Relaxed crystal structures

EuZn2As2 (P-3m1), relaxed in r2SCAN:
{"group": "P-3m1", "cell": {"a": 4.205, "c": 7.069}, "sites": [["Eu", "1a", 0, 0, 0], ["Zn", "2d", "1/3", "2/3", 0.3674], ["As", "2d", "1/3", "2/3", 0.7334]]}

SrEuAs2 (P63/mmc), relaxed in r2SCAN:
{"group": "P6_3/mmc", "cell": {"a": 4.755, "c": 12.23}, "sites": [["Sr", "2a", 0, 0, 0], ["Eu", "2c", "1/3", "2/3", 0.25], ["As", "4f", "1/3", "2/3", 0.6427]]}

CaEuAs2 (P63/mmc), relaxed in r2SCAN:
{"group": "P6_3/mmc", "cell": {"a": 4.662, "c": 11.61}, "sites": [["Ca", "2a", 0, 0, 0], ["Eu", "2c", "1/3", "2/3", 0.25], ["As", "4f", "1/3", "2/3", 0.6347]]}

EuMgAs2 (P63/mmc), relaxed in r2SCAN:
{"group": "P6_3/mmc", "cell": {"a": 4.511, "c": 10.907}, "sites": [["Mg", "2a", 0, 0, 0], ["Eu", "2c", "1/3", "2/3", 0.25], ["As", "4f", "1/3", "2/3", 0.6215]]}

EuMn2As2 (P-3m1), relaxed in r2SCAN:
{"group": "P-3m1", "cell": {"a": 4.256, "c": 7.079}, "sites": [["Eu", "1a", 0, 0, 0], ["Mn", "2d", "1/3", "2/3", 0.3803], ["As", "2d", "1/3", "2/3", 0.7361]]}
